Relaxed structures from a DFT study of H2S adsorbed on hydroxylated tetragonal SrTiO3(001), SrO-ended, with 3.3 OH that bridge two Sr and 3.3 lattice OH per nm²

They can include metastable forms and reference structures, such as a clean host or a free molecule. Learned potentials proposed many of the starting structures, and made any amorphous part.

A slab (H18O64SSr24Ti16), relaxed in r2SCAN+rVV10 with the first 52 atoms held:
123
Lattice="11.0046 0 0 0 11.0046 0 0 0 30" pbc="T T F"
H 7.202 3.811 5.001
H 1.052 4.454 5.002
H 1.699 9.312 5
H 6.559 9.95 5.001
O 7.132 3.881 5.954
O 1.125 4.382 5.954
O 1.627 9.383 5.953
O 6.628 9.88 5.954
H 8.071 2.937 6.75
H 2.567 8.441 6.75
H 5.689 10.823 6.749
H 0.185 5.322 6.752
O 5.189 0.32 7.47
O 8.568 2.433 7.471
O 10.689 5.822 7.472
O 3.065 7.939 7.47
Sr 2.659 0.046 7.571
O 10.838 0.168 7.592
O 2.918 2.586 7.591
Sr 0.096 2.71 7.569
Sr 5.461 2.849 7.569
Sr 2.797 5.41 7.571
Sr 8.16 5.549 7.572
O 5.336 5.67 7.591
O 8.421 8.091 7.593
Sr 5.598 8.211 7.57
Sr 10.963 8.352 7.569
Sr 8.299 10.91 7.571
O 6.912 4.096 9.231
O 1.341 4.164 9.23
O 1.41 9.598 9.231
O 6.843 9.667 9.232
Ti 10.989 0.018 9.427
O 6.875 1.38 9.446
Ti 2.769 2.735 9.428
O 9.629 4.127 9.438
Ti 5.487 5.519 9.428
O 1.373 6.882 9.445
Ti 8.273 8.237 9.431
O 4.128 9.629 9.438
Ti 5.491 0.014 9.511
O 1.373 1.379 9.488
Ti 8.268 2.739 9.513
O 4.128 4.127 9.488
Ti 10.993 5.516 9.513
O 6.875 6.882 9.488
Ti 2.765 8.243 9.513
O 9.63 9.63 9.49
O 4.135 1.363 9.721
O 9.615 1.387 9.721
O 4.112 6.889 9.72
O 9.636 6.866 9.723
Sr 2.705 0.045 11.43
Sr 0.05 2.724 11.432
Sr 5.467 2.803 11.436
O 2.596 2.915 11.431
O 8.103 2.908 11.428
O 0.156 5.356 11.433
O 5.651 5.355 11.437
Sr 2.791 5.453 11.437
Sr 8.201 5.539 11.438
Sr 5.553 8.214 11.435
Sr 10.963 8.301 11.429
O 2.607 8.404 11.435
O 8.091 8.411 11.432
O 0.167 10.841 11.422
O 5.645 10.847 11.434
Sr 8.28 10.956 11.433
O 4.133 1.363 13.148
O 9.622 1.385 13.125
O 9.645 6.874 13.147
O 4.113 6.895 13.178
Ti 2.751 8.252 13.335
Ti 5.497 0.019 13.356
Ti 10.978 0.028 13.407
O 1.378 1.377 13.361
O 6.874 1.382 13.405
Ti 2.76 2.74 13.436
Ti 8.267 2.735 13.356
O 4.126 4.129 13.377
O 9.625 4.133 13.411
Ti 5.488 5.518 13.441
Ti 10.983 5.506 13.357
O 1.38 6.879 13.44
O 6.879 6.88 13.378
Ti 8.266 8.246 13.437
O 4.128 9.627 13.446
O 9.63 9.629 13.361
O 6.913 4.094 13.633
O 1.337 4.159 13.642
O 1.414 9.593 13.614
O 6.849 9.671 13.642
O 10.876 0.131 15.242
Sr 2.671 0.058 15.262
O 2.91 2.579 15.273
Sr 5.456 2.854 15.305
Sr 2.799 5.423 15.288
Sr 8.153 5.551 15.305
O 5.342 5.663 15.281
O 8.429 8.098 15.274
Sr 5.581 8.206 15.286
Sr 10.95 8.337 15.262
O 5.196 0.336 15.394
O 8.576 2.428 15.365
Sr 0.118 2.695 15.372
O 10.674 5.814 15.394
O 3.03 7.973 15.443
Sr 8.309 10.886 15.374
H 8.081 2.925 16.095
H 0.187 5.34 16.123
H 2.523 8.483 16.117
H 5.667 10.82 16.123
O 7.151 3.857 16.906
O 1.166 4.447 16.908
O 6.556 9.836 16.908
O 1.506 9.504 17.034
H 0.42 10.585 17.581
S 10.445 0.557 17.903
H 7.26 3.748 17.851
H 1.093 4.407 17.862
H 1.819 9.191 17.887
H 6.598 9.91 17.863
H 10.539 0.458 19.244

A slab (H18O64SSr24Ti16), relaxed in r2SCAN+rVV10 with the first 52 atoms held:
123
Lattice="11.0046 0 0 0 11.0046 0 0 0 30" pbc="T T F"
H 7.202 3.811 5.001
H 1.052 4.454 5.002
H 1.699 9.312 5
H 6.559 9.95 5.001
O 7.132 3.881 5.954
O 1.125 4.382 5.954
O 1.627 9.383 5.953
O 6.628 9.88 5.954
H 8.071 2.937 6.75
H 2.567 8.441 6.75
H 5.689 10.823 6.749
H 0.185 5.322 6.752
O 5.189 0.32 7.47
O 8.568 2.433 7.471
O 10.689 5.822 7.472
O 3.065 7.939 7.47
Sr 2.659 0.046 7.571
O 10.838 0.168 7.592
O 2.918 2.586 7.591
Sr 0.096 2.71 7.569
Sr 5.461 2.849 7.569
Sr 2.797 5.41 7.571
Sr 8.16 5.549 7.572
O 5.336 5.67 7.591
O 8.421 8.091 7.593
Sr 5.598 8.211 7.57
Sr 10.963 8.352 7.569
Sr 8.299 10.91 7.571
O 6.912 4.096 9.231
O 1.341 4.164 9.23
O 1.41 9.598 9.231
O 6.843 9.667 9.232
Ti 10.989 0.018 9.427
O 6.875 1.38 9.446
Ti 2.769 2.735 9.428
O 9.629 4.127 9.438
Ti 5.487 5.519 9.428
O 1.373 6.882 9.445
Ti 8.273 8.237 9.431
O 4.128 9.629 9.438
Ti 5.491 0.014 9.511
O 1.373 1.379 9.488
Ti 8.268 2.739 9.513
O 4.128 4.127 9.488
Ti 10.993 5.516 9.513
O 6.875 6.882 9.488
Ti 2.765 8.243 9.513
O 9.63 9.63 9.49
O 4.135 1.363 9.721
O 9.615 1.387 9.721
O 4.112 6.889 9.72
O 9.636 6.866 9.723
Sr 2.703 0.041 11.441
Sr 0.049 2.721 11.436
Sr 5.458 2.8 11.436
O 2.607 2.896 11.435
O 8.073 2.886 11.437
O 0.155 5.365 11.427
O 5.67 5.352 11.435
Sr 2.779 5.451 11.44
Sr 8.205 5.54 11.445
Sr 5.554 8.203 11.432
Sr 10.97 8.302 11.428
O 2.605 8.407 11.43
O 8.083 8.41 11.426
O 0.173 10.861 11.419
O 5.652 10.872 11.445
Sr 8.3 10.954 11.422
O 9.592 1.365 13.149
O 9.632 6.876 13.137
O 4.139 1.345 13.22
O 4.118 6.893 13.152
O 9.659 4.098 13.341
Ti 2.749 8.236 13.349
O 9.653 9.632 13.323
Ti 5.515 10.996 13.328
Ti 11 0.017 13.411
O 1.369 1.394 13.354
Ti 2.758 2.739 13.439
Ti 8.281 2.782 13.364
O 4.136 4.109 13.351
Ti 5.489 5.501 13.438
Ti 10.97 5.524 13.363
O 1.36 6.887 13.42
O 6.876 6.887 13.426
Ti 8.275 8.234 13.437
O 4.129 9.63 13.439
O 6.853 1.381 13.504
O 1.35 4.18 13.639
O 1.419 9.606 13.618
O 6.85 9.668 13.593
O 6.933 4.111 13.657
Sr 5.513 8.181 15.245
Sr 8.378 10.983 15.179
Sr 2.657 0.037 15.296
O 10.871 0.169 15.254
O 2.897 2.59 15.284
Sr 0.121 2.722 15.315
Sr 5.432 2.799 15.269
Sr 2.796 5.399 15.318
O 5.295 5.623 15.259
O 8.436 8.248 15.266
Sr 10.959 8.365 15.314
O 8.628 2.494 15.388
O 10.605 5.808 15.372
O 3.022 7.927 15.385
O 5.214 0.128 15.537
Sr 8 5.632 15.543
H 8.082 2.907 16.127
H 0.127 5.336 16.094
H 2.547 8.442 16.12
H 5.775 10.976 16.311
O 7.019 3.701 16.921
O 1.099 4.429 16.906
O 1.644 9.39 16.912
O 7.3 10.584 17.5
S 7.038 7.583 17.817
H 7.213 9.604 17.758
H 7.026 3.873 17.864
H 1.007 4.519 17.856
H 1.704 9.308 17.865
H 7.332 0.071 18.326
H 6.151 7.207 18.755

A slab (H18O64SSr24Ti16), relaxed in r2SCAN+rVV10 with the first 52 atoms held:
123
Lattice="11.0046 0 0 0 11.0046 0 0 0 30" pbc="T T F"
H 7.202 3.811 5.001
H 1.052 4.454 5.002
H 1.699 9.312 5
H 6.559 9.95 5.001
O 7.132 3.881 5.954
O 1.125 4.382 5.954
O 1.627 9.383 5.953
O 6.628 9.88 5.954
H 8.071 2.937 6.75
H 2.567 8.441 6.75
H 5.689 10.823 6.749
H 0.185 5.322 6.752
O 5.189 0.32 7.47
O 8.568 2.433 7.471
O 10.689 5.822 7.472
O 3.065 7.939 7.47
Sr 2.659 0.046 7.571
O 10.838 0.168 7.592
O 2.918 2.586 7.591
Sr 0.096 2.71 7.569
Sr 5.461 2.849 7.569
Sr 2.797 5.41 7.571
Sr 8.16 5.549 7.572
O 5.336 5.67 7.591
O 8.421 8.091 7.593
Sr 5.598 8.211 7.57
Sr 10.963 8.352 7.569
Sr 8.299 10.91 7.571
O 6.912 4.096 9.231
O 1.341 4.164 9.23
O 1.41 9.598 9.231
O 6.843 9.667 9.232
Ti 10.989 0.018 9.427
O 6.875 1.38 9.446
Ti 2.769 2.735 9.428
O 9.629 4.127 9.438
Ti 5.487 5.519 9.428
O 1.373 6.882 9.445
Ti 8.273 8.237 9.431
O 4.128 9.629 9.438
Ti 5.491 0.014 9.511
O 1.373 1.379 9.488
Ti 8.268 2.739 9.513
O 4.128 4.127 9.488
Ti 10.993 5.516 9.513
O 6.875 6.882 9.488
Ti 2.765 8.243 9.513
O 9.63 9.63 9.49
O 4.135 1.363 9.721
O 9.615 1.387 9.721
O 4.112 6.889 9.72
O 9.636 6.866 9.723
Sr 2.698 0.038 11.43
Sr 0.051 2.715 11.428
Sr 5.469 2.801 11.429
O 2.594 2.917 11.424
O 8.105 2.909 11.429
O 0.146 5.354 11.429
O 5.66 5.354 11.433
Sr 2.787 5.451 11.434
Sr 8.204 5.538 11.44
Sr 5.552 8.216 11.432
Sr 10.965 8.306 11.431
O 2.606 8.41 11.431
O 8.098 8.414 11.447
O 0.154 10.844 11.427
O 5.652 10.845 11.433
Sr 8.288 10.957 11.439
O 4.138 1.367 13.131
O 9.623 1.394 13.138
O 4.119 6.896 13.156
O 9.645 6.88 13.159
Ti 10.984 5.5 13.348
Ti 2.756 8.24 13.339
Ti 5.488 0.011 13.359
Ti 10.985 0.023 13.434
O 1.382 1.381 13.35
O 6.878 1.384 13.404
Ti 2.769 2.729 13.425
Ti 8.259 2.726 13.352
O 4.128 4.129 13.363
O 9.627 4.134 13.417
Ti 5.487 5.51 13.434
O 1.377 6.882 13.416
O 6.882 6.881 13.386
Ti 8.263 8.245 13.442
O 4.13 9.629 13.44
O 9.628 9.635 13.394
O 6.914 4.097 13.631
O 1.341 4.165 13.623
O 1.415 9.599 13.62
O 6.849 9.669 13.652
Sr 10.978 8.309 15.244
Sr 2.65 0.053 15.292
O 10.885 0.188 15.26
O 2.912 2.589 15.264
Sr 0.099 2.713 15.299
Sr 5.455 2.859 15.303
Sr 2.789 5.4 15.292
Sr 8.161 5.542 15.303
O 5.328 5.652 15.273
O 8.423 8.087 15.303
Sr 5.563 8.184 15.279
O 5.19 0.351 15.379
O 8.57 2.434 15.383
O 10.695 5.802 15.388
O 3.029 7.94 15.406
Sr 8.303 10.902 15.367
H 8.071 2.933 16.109
H 0.193 5.31 16.117
H 2.524 8.455 16.098
H 5.644 10.804 16.101
O 7.138 3.868 16.907
O 1.131 4.383 16.912
O 6.48 9.81 16.895
O 1.562 9.416 16.963
H 8.972 8.792 17.11
H 10.766 9.633 17.622
H 6.483 9.939 17.845
H 7.221 3.794 17.859
H 1.05 4.457 17.864
H 1.83 9.196 17.859
S 9.474 9.597 18.1

A slab (H18O64SSr24Ti16), relaxed in r2SCAN+rVV10 with the first 52 atoms held:
123
Lattice="11.0046 0 0 0 11.0046 0 0 0 30" pbc="T T F"
H 7.202 3.811 5.001
H 1.052 4.454 5.002
H 1.699 9.312 5
H 6.559 9.95 5.001
O 7.132 3.881 5.954
O 1.125 4.382 5.954
O 1.627 9.383 5.953
O 6.628 9.88 5.954
H 8.071 2.937 6.75
H 2.567 8.441 6.75
H 5.689 10.823 6.749
H 0.185 5.322 6.752
O 5.189 0.32 7.47
O 8.568 2.433 7.471
O 10.689 5.822 7.472
O 3.065 7.939 7.47
Sr 2.659 0.046 7.571
O 10.838 0.168 7.592
O 2.918 2.586 7.591
Sr 0.096 2.71 7.569
Sr 5.461 2.849 7.569
Sr 2.797 5.41 7.571
Sr 8.16 5.549 7.572
O 5.336 5.67 7.591
O 8.421 8.091 7.593
Sr 5.598 8.211 7.57
Sr 10.963 8.352 7.569
Sr 8.299 10.91 7.571
O 6.912 4.096 9.231
O 1.341 4.164 9.23
O 1.41 9.598 9.231
O 6.843 9.667 9.232
Ti 10.989 0.018 9.427
O 6.875 1.38 9.446
Ti 2.769 2.735 9.428
O 9.629 4.127 9.438
Ti 5.487 5.519 9.428
O 1.373 6.882 9.445
Ti 8.273 8.237 9.431
O 4.128 9.629 9.438
Ti 5.491 0.014 9.511
O 1.373 1.379 9.488
Ti 8.268 2.739 9.513
O 4.128 4.127 9.488
Ti 10.993 5.516 9.513
O 6.875 6.882 9.488
Ti 2.765 8.243 9.513
O 9.63 9.63 9.49
O 4.135 1.363 9.721
O 9.615 1.387 9.721
O 4.112 6.889 9.72
O 9.636 6.866 9.723
Sr 2.745 0.042 11.436
Sr 0.041 2.763 11.439
Sr 5.467 2.802 11.438
O 2.582 2.899 11.433
O 8.116 2.896 11.413
O 5.659 5.347 11.43
O 0.159 5.37 11.425
Sr 2.784 5.451 11.439
Sr 8.203 5.538 11.441
Sr 5.553 8.221 11.437
Sr 10.965 8.26 11.436
O 2.602 8.411 11.432
O 8.106 8.425 11.434
O 5.632 10.844 11.426
Sr 8.241 10.963 11.44
O 0.177 10.831 11.463
O 4.132 1.365 13.147
O 9.647 1.361 13.134
O 4.12 6.888 13.149
O 9.642 6.875 13.146
Ti 10.978 0.027 13.306
Ti 5.489 0.026 13.366
O 1.366 1.359 13.402
O 6.88 1.372 13.363
Ti 8.251 2.75 13.36
O 4.127 4.124 13.37
O 9.635 4.128 13.369
Ti 5.478 5.527 13.422
Ti 10.976 5.514 13.367
O 1.376 6.879 13.427
O 6.884 6.879 13.371
Ti 2.749 8.254 13.358
O 4.128 9.633 13.435
O 9.648 9.641 13.4
Ti 2.752 2.745 13.452
Ti 8.261 8.254 13.453
O 6.917 4.09 13.609
O 1.341 4.161 13.635
O 1.409 9.598 13.632
O 6.846 9.666 13.636
Sr 2.678 0.041 15.295
O 8.54 2.463 15.295
O 2.911 2.587 15.279
Sr 5.452 2.873 15.322
Sr 2.815 5.431 15.296
O 5.36 5.645 15.269
Sr 8.134 5.555 15.322
O 8.421 8.097 15.279
Sr 5.572 8.188 15.294
Sr 10.966 8.33 15.296
O 10.914 0.091 15.359
O 5.229 0.355 15.381
Sr 0.091 2.769 15.416
O 10.656 5.784 15.381
O 3.054 7.949 15.384
Sr 8.233 10.912 15.42
H 8.041 2.964 16.05
H 0.203 5.351 16.123
H 2.558 8.448 16.119
H 5.655 10.803 16.123
H 10.696 0.31 16.306
O 7.182 3.826 16.887
O 1.196 4.524 16.898
O 1.634 9.375 16.899
O 6.476 9.805 16.899
H 7.449 3.56 17.771
H 1.049 4.428 17.841
H 6.569 9.951 17.842
S 9.701 1.305 17.857
H 1.693 9.317 17.855
H 10.376 0.629 18.8

A slab (H18O64SSr24Ti16), relaxed in r2SCAN+rVV10 with the first 52 atoms held:
123
Lattice="11.0046 0 0 0 11.0046 0 0 0 30" pbc="T T F"
H 7.202 3.811 5.001
H 1.052 4.454 5.002
H 1.699 9.312 5
H 6.559 9.95 5.001
O 7.132 3.881 5.954
O 1.125 4.382 5.954
O 1.627 9.383 5.953
O 6.628 9.88 5.954
H 8.071 2.937 6.75
H 2.567 8.441 6.75
H 5.689 10.823 6.749
H 0.185 5.322 6.752
O 5.189 0.32 7.47
O 8.568 2.433 7.471
O 10.689 5.822 7.472
O 3.065 7.939 7.47
Sr 2.659 0.046 7.571
O 10.838 0.168 7.592
O 2.918 2.586 7.591
Sr 0.096 2.71 7.569
Sr 5.461 2.849 7.569
Sr 2.797 5.41 7.571
Sr 8.16 5.549 7.572
O 5.336 5.67 7.591
O 8.421 8.091 7.593
Sr 5.598 8.211 7.57
Sr 10.963 8.352 7.569
Sr 8.299 10.91 7.571
O 6.912 4.096 9.231
O 1.341 4.164 9.23
O 1.41 9.598 9.231
O 6.843 9.667 9.232
Ti 10.989 0.018 9.427
O 6.875 1.38 9.446
Ti 2.769 2.735 9.428
O 9.629 4.127 9.438
Ti 5.487 5.519 9.428
O 1.373 6.882 9.445
Ti 8.273 8.237 9.431
O 4.128 9.629 9.438
Ti 5.491 0.014 9.511
O 1.373 1.379 9.488
Ti 8.268 2.739 9.513
O 4.128 4.127 9.488
Ti 10.993 5.516 9.513
O 6.875 6.882 9.488
Ti 2.765 8.243 9.513
O 9.63 9.63 9.49
O 4.135 1.363 9.721
O 9.615 1.387 9.721
O 4.112 6.889 9.72
O 9.636 6.866 9.723
Sr 2.751 0.046 11.429
Sr 0.039 2.756 11.442
Sr 5.478 2.8 11.434
O 2.583 2.904 11.42
O 8.14 2.894 11.422
O 5.653 5.34 11.418
O 0.144 5.36 11.421
Sr 2.779 5.457 11.436
Sr 8.199 5.53 11.436
Sr 5.55 8.228 11.437
Sr 10.956 8.257 11.444
O 2.593 8.43 11.444
O 8.122 8.439 11.429
O 5.627 10.835 11.422
O 0.165 10.813 11.48
Sr 8.254 10.968 11.45
O 4.127 1.357 13.139
O 9.621 6.851 13.14
O 9.654 1.348 13.181
O 4.093 6.886 13.163
Ti 11.003 0.003 13.333
O 6.875 1.392 13.317
O 4.143 4.12 13.334
O 6.853 6.883 13.312
Ti 5.532 0.039 13.369
O 1.375 1.37 13.378
Ti 8.271 2.744 13.37
Ti 2.771 2.758 13.419
O 9.653 4.094 13.4
Ti 5.479 5.534 13.408
Ti 10.986 5.535 13.357
O 1.354 6.885 13.403
Ti 8.249 8.245 13.446
Ti 2.743 8.27 13.372
O 4.125 9.627 13.469
O 9.662 9.624 13.484
O 6.938 4.095 13.613
O 1.358 4.173 13.604
O 6.856 9.677 13.62
O 1.396 9.617 13.694
Sr 2.793 0.126 15.222
O 8.313 8.014 15.244
O 2.933 2.638 15.256
Sr 0.088 2.785 15.303
Sr 5.473 2.901 15.316
Sr 2.806 5.408 15.296
Sr 8.127 5.546 15.333
O 5.35 5.632 15.254
Sr 5.552 8.172 15.289
O 10.884 0.303 15.432
O 5.293 0.402 15.362
O 8.532 2.412 15.363
O 10.666 5.758 15.374
O 2.994 7.921 15.414
Sr 10.892 8.279 15.409
Sr 8.285 10.822 15.507
H 8.058 2.92 16.105
H 0.197 5.311 16.121
H 2.536 8.518 16.074
H 0.304 10.768 16.133
H 5.673 10.834 16.128
O 1.619 9.656 16.768
O 7.162 3.853 16.915
O 1.142 4.439 16.908
O 6.354 9.777 16.872
H 1.4 9.537 17.694
H 6.788 9.753 17.73
H 7.251 3.78 17.867
H 1.063 4.532 17.858
S 9.444 9.328 17.872
H 10.291 10.109 18.565

A slab (H18O64SSr24Ti16), relaxed in r2SCAN+rVV10 with the first 52 atoms held:
123
Lattice="11.0046 0 0 0 11.0046 0 0 0 30" pbc="T T F"
H 7.202 3.811 5.001
H 1.052 4.454 5.002
H 1.699 9.312 5
H 6.559 9.95 5.001
O 7.132 3.881 5.954
O 1.125 4.382 5.954
O 1.627 9.383 5.953
O 6.628 9.88 5.954
H 8.071 2.937 6.75
H 2.567 8.441 6.75
H 5.689 10.823 6.749
H 0.185 5.322 6.752
O 5.189 0.32 7.47
O 8.568 2.433 7.471
O 10.689 5.822 7.472
O 3.065 7.939 7.47
Sr 2.659 0.046 7.571
O 10.838 0.168 7.592
O 2.918 2.586 7.591
Sr 0.096 2.71 7.569
Sr 5.461 2.849 7.569
Sr 2.797 5.41 7.571
Sr 8.16 5.549 7.572
O 5.336 5.67 7.591
O 8.421 8.091 7.593
Sr 5.598 8.211 7.57
Sr 10.963 8.352 7.569
Sr 8.299 10.91 7.571
O 6.912 4.096 9.231
O 1.341 4.164 9.23
O 1.41 9.598 9.231
O 6.843 9.667 9.232
Ti 10.989 0.018 9.427
O 6.875 1.38 9.446
Ti 2.769 2.735 9.428
O 9.629 4.127 9.438
Ti 5.487 5.519 9.428
O 1.373 6.882 9.445
Ti 8.273 8.237 9.431
O 4.128 9.629 9.438
Ti 5.491 0.014 9.511
O 1.373 1.379 9.488
Ti 8.268 2.739 9.513
O 4.128 4.127 9.488
Ti 10.993 5.516 9.513
O 6.875 6.882 9.488
Ti 2.765 8.243 9.513
O 9.63 9.63 9.49
O 4.135 1.363 9.721
O 9.615 1.387 9.721
O 4.112 6.889 9.72
O 9.636 6.866 9.723
Sr 2.693 0.004 11.437
Sr 0.059 2.704 11.437
Sr 5.444 2.752 11.431
O 2.613 2.928 11.439
O 0.123 5.316 11.428
Sr 2.752 5.482 11.442
Sr 8.252 5.562 11.433
Sr 5.522 8.252 11.441
Sr 11.003 8.313 11.437
O 2.631 8.382 11.371
O 8.077 8.393 11.441
O 0.108 10.899 11.421
O 5.686 10.88 11.429
Sr 8.3 10.946 11.438
O 8.095 2.916 11.459
O 5.681 5.325 11.479
O 4.141 1.36 13.159
O 9.602 1.404 13.219
O 4.152 6.853 13.197
O 9.645 6.864 13.158
Ti 5.503 5.503 13.331
O 1.37 6.869 13.326
O 4.14 9.634 13.333
Ti -0.001 0.003 13.408
O 1.36 1.391 13.356
Ti 8.256 2.747 13.361
O 4.155 4.122 13.431
Ti 0.009 5.527 13.351
O 6.882 6.853 13.433
Ti 2.772 8.23 13.439
O 9.617 9.645 13.356
Ti 5.476 10.994 13.35
O 6.871 1.386 13.47
Ti 2.748 2.756 13.463
O 9.624 4.135 13.475
Ti 8.251 8.259 13.463
O 1.375 9.633 13.476
O 6.896 4.114 13.701
O 1.357 4.169 13.657
O 6.84 9.652 13.657
Sr 5.415 2.721 15.229
Sr 8.287 5.592 15.229
O 2.833 8.171 15.232
O 10.913 0.092 15.293
O 2.895 2.523 15.28
Sr 0.089 2.664 15.297
O 8.484 8.111 15.281
Sr 0.042 8.368 15.265
Sr 8.34 10.916 15.299
Sr 2.641 10.965 15.263
O 5.133 0.217 15.392
O 5.285 5.718 15.421
O 10.793 5.877 15.392
O 8.536 2.468 15.475
Sr 2.731 5.522 15.456
Sr 5.483 8.273 15.453
H 8.012 2.994 16.124
H 5.771 5.234 16.128
H 0.192 5.29 16.122
H 5.716 10.813 16.123
O 6.894 4.116 16.813
O 0.996 4.282 16.913
O 6.721 10.006 16.913
O 1.513 9.503 17.283
H 2.193 8.823 17.606
H 6.874 4.135 17.772
H 6.528 9.949 17.85
H 1.05 4.474 17.851
S 3.62 7.391 17.871
H 1.132 9.889 18.078
H 3.929 7.086 19.143
